Relaxed crystal structures

HgCd2BeTe4 (P-4m2), relaxed in r2SCAN+rVV10:
{"group": "P-4m2", "cell": {"a": 4.405, "c": 12.909}, "sites": [["Be", "1a", 0, 0, 0], ["Cd", "2f", 0.5, 0.5, 0.2323], ["Hg", "1d", 0, 0, 0.5], ["Te", "2g", 0, 0.5, 0.0973], ["Te", "2g", 0, 0.5, 0.6344]]}

HgCd2BeTe4 (Pmm2), relaxed in r2SCAN+rVV10:
{"group": "Pmm2", "cell": {"a": 4.41, "b": 8.87, "c": 6.366}, "sites": [["Be", "1a", 0, 0, 0], ["Hg", "1b", 0, 0.5, 0.0034], ["Cd", "2h", 0.5, 0.2297, 0.5039], ["Te", "1c", 0.5, 0, 0.2004], ["Te", "1d", 0.5, 0.5, 0.2774], ["Te", "2g", 0, 0.2245, 0.7765]]}

HgCd2BeTe4 (I-42m), relaxed in r2SCAN+rVV10:
{"group": "I-42m", "cell": {"a": 6.294, "c": 12.528}, "sites": [["Be", "2a", 0, 0, 0], ["Hg", "2b", 0, 0, 0.5], ["Cd", "4d", 0, 0.5, 0.25], ["Te", "8i", 0.2236, 0.2236, 0.1147]]}

HgCd2BeTe4 (Pmn21), relaxed in r2SCAN+rVV10:
{"group": "Pmn2_1", "cell": {"a": 8.841, "b": 7.678, "c": 7.315}, "sites": [["Be", "2a", 0, 0.829, 0], ["Hg", "2a", 0, 0.1551, 0.5034], ["Cd", "4b", 0.2483, 0.3285, 0.0056], ["Te", "2a", 0, 0.8233, 0.3353], ["Te", "2a", 0, 0.1288, 0.8894], ["Te", "4b", 0.2271, 0.6782, 0.8895]]}
